Relaxed structures from a DFT study of a neutral Sb atom on Si's site in H-covered Si(001)-2×1, strained by +3.0% in its plane

They can include metastable forms and reference structures, such as a clean host or a free molecule. Learned potentials proposed many of the starting structures, and made any amorphous part.

A slab (H48SbSi223, net moment 0.2 μB), relaxed in r2SCAN+rVV10 with the first 64 atoms held:
272
Lattice="15.836 0 0 0 15.836 0 0 0 32.5" pbc="T T F"
H 1.154 1.98 6
H 2.805 1.98 6
H 5.113 1.98 6
H 6.764 1.98 6
H 9.072 1.98 6
H 10.723 1.98 6
H 13.031 1.98 6
H 14.682 1.98 6
H 1.154 5.939 6
H 2.805 5.939 6
H 5.113 5.939 6
H 6.764 5.939 6
H 9.072 5.939 6
H 10.723 5.939 6
H 13.031 5.939 6
H 14.682 5.939 6
H 1.154 9.898 6
H 2.805 9.898 6
H 5.113 9.898 6
H 6.764 9.898 6
H 9.072 9.898 6
H 10.723 9.898 6
H 13.031 9.898 6
H 14.682 9.898 6
H 1.154 13.857 6
H 2.805 13.857 6
H 5.113 13.857 6
H 6.764 13.857 6
H 9.072 13.857 6
H 10.723 13.857 6
H 13.031 13.857 6
H 14.682 13.857 6
Si 0 1.98 6.942
Si 3.959 1.98 6.942
Si 7.918 1.98 6.942
Si 11.877 1.98 6.942
Si 0 5.939 6.942
Si 3.959 5.939 6.942
Si 7.918 5.939 6.942
Si 11.877 5.939 6.942
Si 0 9.898 6.942
Si 3.959 9.898 6.942
Si 7.918 9.898 6.942
Si 11.877 9.898 6.942
Si 0 13.857 6.942
Si 3.959 13.857 6.942
Si 7.918 13.857 6.942
Si 11.877 13.857 6.942
Si 0 0 8.273
Si 3.959 0 8.273
Si 7.918 0 8.273
Si 11.877 0 8.273
Si 0 3.959 8.273
Si 3.959 3.959 8.273
Si 7.918 3.959 8.273
Si 11.877 3.959 8.273
Si 0 7.918 8.273
Si 3.959 7.918 8.273
Si 7.918 7.918 8.273
Si 11.877 7.918 8.273
Si 0 11.877 8.273
Si 3.959 11.877 8.273
Si 7.918 11.877 8.273
Si 11.877 11.877 8.273
Si 5.939 -0.001 9.605
Si 9.897 -0.001 9.598
Si 1.979 3.958 9.597
Si 5.938 3.958 9.605
Si 9.898 3.958 9.598
Si 13.857 3.958 9.604
Si 1.979 7.919 9.597
Si 5.938 7.919 9.605
Si 9.898 7.919 9.598
Si 13.857 7.919 9.604
Si 1.978 11.879 9.595
Si 5.939 11.878 9.605
Si 9.897 11.878 9.598
Si 13.858 11.879 9.603
Si 1.978 15.833 9.595
Si 13.858 15.834 9.603
Si 1.975 1.976 10.916
Si 5.938 1.979 10.934
Si 9.898 1.979 10.922
Si 13.861 1.976 10.929
Si 1.977 5.938 10.92
Si 5.936 5.938 10.933
Si 9.9 5.938 10.92
Si 13.859 5.938 10.932
Si 1.975 9.901 10.916
Si 5.938 9.898 10.934
Si 9.898 9.898 10.922
Si 13.861 9.901 10.929
Si 1.979 13.856 10.922
Si 5.938 13.856 10.936
Si 9.898 13.856 10.923
Si 13.857 13.857 10.935
Si 3.945 1.97 12.247
Si 11.876 1.97 12.247
Si 3.945 9.907 12.247
Si 11.876 9.907 12.247
Si 0.008 1.976 12.255
Si 7.926 1.976 12.256
Si 0.008 5.938 12.257
Si 3.948 5.939 12.252
Si 7.926 5.938 12.25
Si 11.872 5.938 12.252
Si 0.008 9.9 12.255
Si 7.926 9.901 12.256
Si 0.008 13.856 12.256
Si 3.951 13.857 12.256
Si 7.926 13.856 12.257
Si 11.87 13.857 12.256
Si 0.011 -0.001 13.584
Si 7.929 -0.001 13.587
Si 3.929 3.949 13.566
Si 11.885 3.95 13.566
Si 0.012 3.956 13.582
Si 7.929 3.961 13.578
Si 0.012 7.92 13.581
Si 3.929 7.928 13.566
Si 7.929 7.915 13.578
Si 11.885 7.928 13.566
Si 0.011 11.878 13.584
Si 3.945 11.879 13.584
Si 7.929 11.877 13.587
Si 11.87 11.879 13.584
Si 3.945 15.834 13.584
Si 11.87 15.834 13.584
Si 5.921 3.927 14.854
Si 9.915 3.928 14.904
Si 1.975 3.955 14.936
Si 13.862 3.954 14.886
Si 1.975 7.922 14.935
Si 5.922 7.95 14.854
Si 9.915 7.949 14.904
Si 13.862 7.922 14.885
Si 1.978 11.879 14.935
Si 5.936 11.881 14.883
Si 9.9 11.881 14.932
Si 13.859 11.879 14.886
Si 1.978 15.834 14.935
Si 5.936 15.832 14.883
Si 9.9 15.832 14.932
Si 13.859 15.834 14.886
Si 5.766 5.938 16.093
Si 5.927 1.971 16.209
Si 13.862 1.976 16.203
Si 10.067 5.938 16.166
Si 13.88 5.938 16.197
Si 5.927 9.905 16.208
Si 13.862 9.9 16.203
Si 5.935 13.856 16.208
Si 13.859 13.856 16.205
Si 1.975 1.976 16.274
Si 9.908 1.971 16.278
Si 1.958 5.938 16.27
Si 1.975 9.9 16.274
Si 9.908 9.905 16.278
Si 1.978 13.856 16.276
Si 9.901 13.856 16.277
Si 7.88 1.932 17.551
Si 3.988 1.972 17.566
Si 11.923 1.972 17.564
Si 15.798 1.977 17.566
Si 3.946 5.938 17.582
Sb 7.877 5.938 17.561
Si 11.968 5.938 17.582
Si 15.799 5.938 17.572
Si 3.988 9.905 17.566
Si 7.88 9.945 17.55
Si 11.923 9.905 17.564
Si 15.799 9.9 17.566
Si 3.994 13.856 17.565
Si 7.881 13.856 17.561
Si 11.918 13.856 17.563
Si 15.799 13.856 17.566
Si 4.002 3.947 18.895
Si 11.94 3.947 18.892
Si 15.785 3.955 18.894
Si 4.002 7.929 18.895
Si 11.94 7.93 18.892
Si 15.786 7.922 18.894
Si 4.006 11.881 18.897
Si 7.867 11.898 18.903
Si 11.932 11.881 18.895
Si 15.785 11.878 18.894
Si 4.006 15.832 18.897
Si 7.867 15.815 18.904
Si 11.932 15.832 18.895
Si 15.785 15.834 18.894
Si 7.869 3.796 19.009
Si 7.869 8.08 19.009
Si 9.93 3.944 20.138
Si 1.975 3.956 20.113
Si 1.975 7.921 20.113
Si 9.93 7.934 20.138
Si 1.977 11.879 20.109
Si 9.903 11.882 20.108
Si 1.977 15.834 20.11
Si 9.903 15.832 20.108
Si 13.858 -0.001 20.329
Si 13.862 3.956 20.333
Si 13.862 7.922 20.333
Si 5.933 11.882 20.332
Si 13.858 11.878 20.329
Si 5.933 15.832 20.332
Si 5.905 3.942 20.364
Si 5.905 7.936 20.364
Si 1.979 1.975 21.392
Si 9.911 1.961 21.408
Si 1.978 5.939 21.387
Si 9.893 5.939 21.394
Si 1.979 9.902 21.392
Si 9.911 9.916 21.408
Si 1.977 13.857 21.392
Si 9.9 13.857 21.392
Si 5.928 1.96 21.724
Si 13.859 1.976 21.703
Si 5.939 5.939 21.713
Si 13.857 5.939 21.697
Si 5.928 9.917 21.724
Si 13.859 9.902 21.703
Si 5.935 13.856 21.707
Si 13.856 13.857 21.7
Si 0.134 1.978 22.883
Si 3.815 1.972 22.897
Si 8.054 1.976 22.888
Si 11.753 1.972 22.898
Si 0.133 5.939 22.88
Si 3.819 5.939 22.884
Si 8.053 5.939 22.888
Si 11.744 5.939 22.879
Si 0.134 9.9 22.883
Si 3.815 9.906 22.896
Si 8.054 9.903 22.888
Si 11.753 9.906 22.898
Si 0.13 13.857 22.881
Si 3.819 13.857 22.887
Si 8.053 13.857 22.883
Si 11.745 13.857 22.884
Si 0.767 3.959 24.055
Si 3.185 3.959 24.059
Si 8.691 3.957 24.056
Si 11.109 3.959 24.055
Si 0.767 7.918 24.054
Si 3.185 7.919 24.059
Si 8.691 7.921 24.056
Si 11.109 7.919 24.054
Si 0.762 11.88 24.059
Si 3.178 11.884 24.067
Si 8.691 11.882 24.061
Si 11.11 11.884 24.066
Si 0.762 15.834 24.059
Si 3.178 15.83 24.067
Si 8.692 15.832 24.061
Si 11.11 15.83 24.067
H 0.26 -0.001 25.466
H 0.271 3.962 25.464
H 3.68 3.966 25.469
H 8.196 3.962 25.465
H 11.601 3.97 25.465
H 0.271 7.916 25.463
H 3.681 7.912 25.468
H 8.196 7.917 25.465
H 11.601 7.908 25.465
H 0.261 11.879 25.466
H 3.673 11.886 25.476
H 8.191 11.882 25.469
H 11.602 11.894 25.476
H 3.674 15.829 25.476
H 8.191 15.833 25.469
H 11.603 15.821 25.477

A slab (H48SbSi223, net moment 0.1 μB), relaxed in r2SCAN+rVV10 with the first 64 atoms held:
272
Lattice="15.836 0 0 0 15.836 0 0 0 32.5" pbc="T T F"
H 1.154 1.98 6
H 2.805 1.98 6
H 5.113 1.98 6
H 6.764 1.98 6
H 9.072 1.98 6
H 10.723 1.98 6
H 13.031 1.98 6
H 14.682 1.98 6
H 1.154 5.939 6
H 2.805 5.939 6
H 5.113 5.939 6
H 6.764 5.939 6
H 9.072 5.939 6
H 10.723 5.939 6
H 13.031 5.939 6
H 14.682 5.939 6
H 1.154 9.898 6
H 2.805 9.898 6
H 5.113 9.898 6
H 6.764 9.898 6
H 9.072 9.898 6
H 10.723 9.898 6
H 13.031 9.898 6
H 14.682 9.898 6
H 1.154 13.857 6
H 2.805 13.857 6
H 5.113 13.857 6
H 6.764 13.857 6
H 9.072 13.857 6
H 10.723 13.857 6
H 13.031 13.857 6
H 14.682 13.857 6
Si 0 1.98 6.942
Si 3.959 1.98 6.942
Si 7.918 1.98 6.942
Si 11.877 1.98 6.942
Si 0 5.939 6.942
Si 3.959 5.939 6.942
Si 7.918 5.939 6.942
Si 11.877 5.939 6.942
Si 0 9.898 6.942
Si 3.959 9.898 6.942
Si 7.918 9.898 6.942
Si 11.877 9.898 6.942
Si 0 13.857 6.942
Si 3.959 13.857 6.942
Si 7.918 13.857 6.942
Si 11.877 13.857 6.942
Si 0 0 8.273
Si 3.959 0 8.273
Si 7.918 0 8.273
Si 11.877 0 8.273
Si 0 3.959 8.273
Si 3.959 3.959 8.273
Si 7.918 3.959 8.273
Si 11.877 3.959 8.273
Si 0 7.918 8.273
Si 3.959 7.918 8.273
Si 7.918 7.918 8.273
Si 11.877 7.918 8.273
Si 0 11.877 8.273
Si 3.959 11.877 8.273
Si 7.918 11.877 8.273
Si 11.877 11.877 8.273
Si 1.979 0 9.598
Si 5.938 0 9.605
Si 9.898 0 9.598
Si 13.857 0 9.605
Si 5.934 3.943 9.597
Si 9.903 3.943 9.59
Si 1.979 3.957 9.599
Si 13.857 3.957 9.606
Si 1.979 7.918 9.6
Si 5.941 7.918 9.603
Si 9.895 7.918 9.596
Si 13.857 7.918 9.608
Si 1.979 11.879 9.599
Si 5.933 11.893 9.597
Si 9.903 11.893 9.59
Si 13.857 11.879 9.607
Si 1.978 1.978 10.924
Si 5.935 1.974 10.941
Si 9.901 1.974 10.928
Si 13.859 1.978 10.937
Si 1.974 5.937 10.922
Si 5.907 5.925 10.914
Si 9.928 5.925 10.901
Si 13.862 5.937 10.935
Si 1.974 9.899 10.922
Si 5.907 9.911 10.914
Si 9.929 9.911 10.901
Si 13.862 9.899 10.935
Si 1.978 13.858 10.924
Si 5.935 13.862 10.941
Si 9.901 13.862 10.928
Si 13.859 13.858 10.937
Si 7.925 5.78 12.155
Si 7.925 10.056 12.155
Si 0.008 1.978 12.259
Si 3.947 1.976 12.259
Si 7.926 1.958 12.256
Si 11.874 1.976 12.259
Si 0.008 5.936 12.261
Si 3.94 5.928 12.263
Si 11.88 5.928 12.263
Si 0.008 9.899 12.261
Si 3.94 9.908 12.263
Si 11.88 9.908 12.263
Si 0.008 13.857 12.259
Si 3.947 13.861 12.258
Si 7.926 13.877 12.256
Si 11.874 13.86 12.258
Si 0.011 0 13.588
Si 3.945 0 13.591
Si 7.929 0 13.598
Si 11.87 0 13.591
Si 7.929 3.911 13.608
Si 0.011 3.956 13.588
Si 3.939 3.952 13.59
Si 11.875 3.951 13.59
Si 0.011 7.918 13.585
Si 3.895 7.918 13.575
Sb 7.931 7.918 13.606
Si 11.918 7.918 13.577
Si 0.011 11.879 13.588
Si 3.939 11.885 13.59
Si 7.929 11.924 13.608
Si 11.875 11.885 13.59
Si 1.977 0 14.939
Si 5.934 0 14.891
Si 9.902 0 14.939
Si 13.859 0 14.89
Si 1.974 3.956 14.941
Si 5.927 3.951 14.89
Si 9.91 3.951 14.939
Si 13.862 3.956 14.892
Si 1.956 7.918 14.948
Si 13.88 7.918 14.9
Si 1.974 11.88 14.941
Si 5.927 11.885 14.889
Si 9.91 11.884 14.939
Si 13.862 11.88 14.892
Si 5.766 7.918 15.006
Si 10.073 7.918 15.058
Si 5.935 1.975 16.214
Si 13.859 1.977 16.21
Si 5.921 5.906 16.244
Si 13.862 5.934 16.211
Si 5.921 9.93 16.244
Si 13.862 9.902 16.211
Si 5.936 13.86 16.214
Si 13.859 13.858 16.21
Si 1.977 1.977 16.279
Si 9.901 1.975 16.284
Si 1.974 5.934 16.281
Si 9.917 5.906 16.316
Si 1.974 9.902 16.281
Si 9.917 9.93 16.316
Si 1.977 13.858 16.279
Si 9.901 13.86 16.284
Si 3.992 1.978 17.571
Si 7.881 1.979 17.568
Si 11.92 1.977 17.571
Si 15.799 1.978 17.571
Si 3.977 5.928 17.591
Si 7.881 5.94 17.578
Si 11.936 5.928 17.591
Si 15.799 5.935 17.574
Si 3.977 9.908 17.59
Si 7.881 9.895 17.578
Si 11.936 9.908 17.591
Si 15.799 9.9 17.574
Si 3.992 13.858 17.571
Si 7.881 13.857 17.567
Si 11.92 13.858 17.571
Si 15.799 13.858 17.571
Si 4.008 0 18.898
Si 7.868 0 18.896
Si 11.93 0 18.899
Si 15.786 0 18.898
Si 4.002 3.948 18.909
Si 11.937 3.948 18.909
Si 7.868 3.955 18.898
Si 15.785 3.955 18.9
Si 4.006 7.918 18.903
Si 7.868 7.918 18.903
Si 11.933 7.918 18.903
Si 15.786 7.918 18.897
Si 4.002 11.887 18.909
Si 7.868 11.881 18.898
Si 11.937 11.888 18.909
Si 15.785 11.88 18.9
Si 1.978 0 20.114
Si 9.898 0 20.11
Si 1.974 3.954 20.12
Si 9.899 3.958 20.112
Si 1.976 7.918 20.115
Si 9.901 7.918 20.113
Si 1.974 11.882 20.12
Si 9.899 11.878 20.111
Si 5.938 0 20.33
Si 13.859 0 20.335
Si 5.938 3.958 20.333
Si 13.863 3.954 20.342
Si 5.936 7.918 20.334
Si 13.861 7.918 20.337
Si 5.938 11.879 20.333
Si 13.863 11.882 20.342
Si 1.977 1.976 21.4
Si 9.898 1.978 21.392
Si 1.978 5.937 21.395
Si 9.899 5.937 21.391
Si 1.978 9.899 21.395
Si 9.899 9.899 21.391
Si 1.977 13.86 21.4
Si 9.898 13.858 21.392
Si 5.939 1.978 21.703
Si 13.86 1.976 21.711
Si 5.939 5.937 21.703
Si 13.859 5.937 21.707
Si 5.939 9.899 21.703
Si 13.859 9.899 21.707
Si 5.939 13.858 21.703
Si 13.86 13.86 21.711
Si 0.135 1.976 22.895
Si 3.827 1.979 22.886
Si 8.052 1.979 22.884
Si 11.743 1.979 22.886
Si 0.135 5.938 22.89
Si 3.826 5.938 22.885
Si 8.052 5.939 22.882
Si 11.744 5.938 22.885
Si 0.135 9.898 22.89
Si 3.826 9.898 22.884
Si 8.052 9.898 22.882
Si 11.744 9.898 22.884
Si 0.135 13.861 22.895
Si 3.827 13.858 22.886
Si 8.052 13.858 22.884
Si 11.743 13.858 22.885
Si 0.776 0 24.072
Si 3.194 0 24.064
Si 8.688 0.001 24.059
Si 11.105 0 24.06
Si 0.773 3.959 24.064
Si 3.191 3.959 24.06
Si 8.688 3.959 24.057
Si 11.106 3.959 24.059
Si 0.773 7.918 24.062
Si 3.191 7.918 24.059
Si 8.688 7.918 24.056
Si 11.106 7.918 24.058
Si 0.773 11.878 24.063
Si 3.191 11.878 24.06
Si 8.688 11.878 24.057
Si 11.106 11.878 24.058
H 0.283 0.001 25.482
H 3.695 0.001 25.471
H 8.19 0.001 25.468
H 11.602 0.001 25.469
H 0.28 3.961 25.474
H 3.689 3.96 25.468
H 8.192 3.961 25.466
H 11.601 3.96 25.468
H 0.279 7.919 25.472
H 3.69 7.919 25.467
H 8.192 7.919 25.465
H 11.601 7.919 25.467
H 0.28 11.877 25.473
H 3.689 11.877 25.468
H 8.191 11.877 25.465
H 11.601 11.877 25.467

A slab (H47SbSi223), relaxed in r2SCAN+rVV10 with the first 64 atoms held:
271
Lattice="15.836 0 0 0 15.836 0 0 0 32.5" pbc="T T F"
H 1.154 1.98 6
H 2.805 1.98 6
H 5.113 1.98 6
H 6.764 1.98 6
H 9.072 1.98 6
H 10.723 1.98 6
H 13.031 1.98 6
H 14.682 1.98 6
H 1.154 5.939 6
H 2.805 5.939 6
H 5.113 5.939 6
H 6.764 5.939 6
H 9.072 5.939 6
H 10.723 5.939 6
H 13.031 5.939 6
H 14.682 5.939 6
H 1.154 9.898 6
H 2.805 9.898 6
H 5.113 9.898 6
H 6.764 9.898 6
H 9.072 9.898 6
H 10.723 9.898 6
H 13.031 9.898 6
H 14.682 9.898 6
H 1.154 13.857 6
H 2.805 13.857 6
H 5.113 13.857 6
H 6.764 13.857 6
H 9.072 13.857 6
H 10.723 13.857 6
H 13.031 13.857 6
H 14.682 13.857 6
Si 0 1.98 6.942
Si 3.959 1.98 6.942
Si 7.918 1.98 6.942
Si 11.877 1.98 6.942
Si 0 5.939 6.942
Si 3.959 5.939 6.942
Si 7.918 5.939 6.942
Si 11.877 5.939 6.942
Si 0 9.898 6.942
Si 3.959 9.898 6.942
Si 7.918 9.898 6.942
Si 11.877 9.898 6.942
Si 0 13.857 6.942
Si 3.959 13.857 6.942
Si 7.918 13.857 6.942
Si 11.877 13.857 6.942
Si 0 0 8.273
Si 3.959 0 8.273
Si 7.918 0 8.273
Si 11.877 0 8.273
Si 0 3.959 8.273
Si 3.959 3.959 8.273
Si 7.918 3.959 8.273
Si 11.877 3.959 8.273
Si 0 7.918 8.273
Si 3.959 7.918 8.273
Si 7.918 7.918 8.273
Si 11.877 7.918 8.273
Si 0 11.877 8.273
Si 3.959 11.877 8.273
Si 7.918 11.877 8.273
Si 11.877 11.877 8.273
Si 1.979 0 9.598
Si 5.938 0 9.604
Si 9.897 0 9.598
Si 13.857 0 9.604
Si 1.98 3.959 9.597
Si 5.939 3.959 9.604
Si 9.897 3.959 9.597
Si 13.856 3.959 9.604
Si 1.98 7.918 9.597
Si 5.939 7.918 9.604
Si 9.898 7.918 9.597
Si 13.856 7.918 9.604
Si 1.98 11.877 9.597
Si 5.939 11.877 9.604
Si 9.897 11.877 9.597
Si 13.856 11.877 9.604
Si 1.98 1.98 10.923
Si 5.939 1.98 10.935
Si 9.897 1.98 10.923
Si 13.856 1.98 10.935
Si 1.98 5.939 10.922
Si 5.939 5.939 10.935
Si 9.897 5.939 10.923
Si 13.856 5.939 10.935
Si 1.98 9.897 10.922
Si 5.939 9.897 10.935
Si 9.897 9.897 10.923
Si 13.856 9.897 10.935
Si 1.98 13.856 10.923
Si 5.939 13.856 10.935
Si 9.897 13.856 10.923
Si 13.856 13.856 10.935
Si 0.007 1.98 12.257
Si 3.952 1.98 12.257
Si 7.925 1.979 12.257
Si 11.87 1.98 12.257
Si 0.007 5.939 12.256
Si 3.952 5.939 12.257
Si 7.925 5.938 12.257
Si 11.87 5.939 12.257
Si 0.007 9.897 12.256
Si 3.952 9.898 12.257
Si 7.925 9.897 12.257
Si 11.87 9.898 12.257
Si 0.007 13.856 12.257
Si 3.952 13.857 12.257
Si 7.925 13.856 12.257
Si 11.87 13.857 12.257
Si 0.01 0 13.584
Si 3.949 0 13.585
Si 7.928 0 13.585
Si 11.867 0 13.585
Si 0.01 3.959 13.585
Si 3.949 3.96 13.585
Si 7.928 3.959 13.585
Si 11.867 3.96 13.585
Si 0.01 7.918 13.585
Si 3.949 7.918 13.585
Si 7.928 7.918 13.585
Si 11.867 7.918 13.585
Si 0.01 11.876 13.585
Si 3.949 11.877 13.585
Si 7.928 11.876 13.585
Si 11.867 11.877 13.585
Si 1.98 0 14.936
Si 5.939 0 14.89
Si 9.898 0 14.937
Si 13.857 0 14.889
Si 1.979 3.96 14.937
Si 5.938 3.959 14.89
Si 9.897 3.959 14.937
Si 13.857 3.96 14.89
Si 1.98 7.918 14.937
Si 5.939 7.918 14.89
Si 9.897 7.918 14.937
Si 13.856 7.918 14.89
Si 1.979 11.876 14.937
Si 5.938 11.877 14.89
Si 9.897 11.877 14.937
Si 13.856 11.876 14.89
Si 5.939 1.98 16.208
Si 13.857 1.98 16.207
Si 5.939 5.939 16.209
Si 13.856 5.939 16.208
Si 5.939 9.897 16.209
Si 13.856 9.897 16.208
Si 5.939 13.856 16.208
Si 13.857 13.856 16.207
Si 1.979 1.98 16.274
Si 9.898 1.98 16.275
Si 1.98 5.939 16.276
Si 9.897 5.939 16.276
Si 1.979 9.897 16.276
Si 9.897 9.897 16.276
Si 1.979 13.856 16.274
Si 9.898 13.856 16.275
Si 3.995 1.98 17.568
Si 7.882 1.981 17.57
Si 11.915 1.98 17.568
Si 15.8 1.979 17.569
Si 3.996 5.939 17.571
Si 7.881 5.939 17.571
Si 11.913 5.939 17.571
Si 15.799 5.939 17.57
Si 3.996 9.897 17.571
Si 7.881 9.898 17.571
Si 11.913 9.897 17.571
Si 15.799 9.897 17.57
Si 3.995 13.856 17.568
Si 7.882 13.856 17.57
Si 11.915 13.856 17.568
Si 15.799 13.857 17.569
Si 4.008 0 18.895
Si 7.868 0 18.897
Si 11.929 0 18.895
Si 15.786 0 18.897
Si 4.009 3.958 18.898
Si 7.87 3.96 18.901
Si 11.928 3.958 18.898
Si 15.786 3.959 18.897
Si 4.009 7.918 18.901
Si 7.867 7.918 18.9
Si 11.925 7.918 18.901
Si 15.785 7.918 18.9
Si 4.009 11.878 18.897
Si 7.87 11.876 18.9
Si 11.928 11.878 18.898
Si 15.786 11.877 18.897
Si 1.979 0 20.113
Si 9.899 0 20.109
Si 1.98 3.959 20.114
Si 9.9 3.961 20.118
Si 1.979 7.918 20.116
Si 9.895 7.918 20.117
Si 1.979 11.877 20.114
Si 9.9 11.875 20.118
Si 5.936 0 20.33
Si 13.856 0 20.333
Si 5.939 3.957 20.334
Si 13.857 3.957 20.333
Si 5.939 7.918 20.338
Si 13.855 7.918 20.337
Si 5.938 11.879 20.333
Si 13.857 11.879 20.332
Si 1.979 1.979 21.398
Si 9.899 1.977 21.395
Si 1.979 5.938 21.399
Si 9.898 5.944 21.404
Si 1.979 9.898 21.399
Si 9.898 9.892 21.404
Si 1.979 13.857 21.398
Si 9.899 13.859 21.395
Si 5.937 1.977 21.705
Si 13.856 1.979 21.707
Si 5.934 5.936 21.708
Si 13.856 5.936 21.706
Si 5.934 9.901 21.708
Si 13.856 9.901 21.706
Si 5.937 13.86 21.705
Si 13.856 13.857 21.707
Si 0.133 1.979 22.889
Si 3.825 1.979 22.889
Si 8.051 1.967 22.883
Si 11.743 1.978 22.889
Si 0.132 5.938 22.891
Si 3.824 5.938 22.892
Si 8.052 5.907 22.876
Si 11.743 5.933 22.891
Si 0.132 9.898 22.891
Si 3.824 9.899 22.892
Si 8.052 9.929 22.876
Si 11.743 9.904 22.891
Si 0.133 13.857 22.889
Si 3.825 13.857 22.889
Si 8.05 13.87 22.883
Si 11.743 13.859 22.889
Si 0.769 0 24.065
Si 3.188 0 24.065
Si 8.688 0 24.064
Si 11.107 0 24.066
Si 8.68 3.937 24.056
Si 0.769 3.958 24.066
Si 3.188 3.957 24.066
Si 11.1 3.953 24.066
Si 0.768 7.918 24.066
Si 3.188 7.918 24.067
Si 11.181 7.918 24.086
Si 0.769 11.878 24.065
Si 3.188 11.879 24.066
Si 8.68 11.899 24.056
Si 11.1 11.884 24.066
Sb 8.548 7.918 24.507
H 0.274 0 25.474
H 3.683 0 25.475
H 8.188 0 25.472
H 11.603 0 25.475
H 0.273 3.957 25.475
H 3.683 3.957 25.476
H 8.179 3.951 25.464
H 11.595 3.954 25.475
H 0.273 7.918 25.475
H 3.683 7.918 25.476
H 11.788 7.918 25.451
H 0.274 11.879 25.475
H 3.683 11.879 25.476
H 8.179 11.885 25.464
H 11.594 11.883 25.475
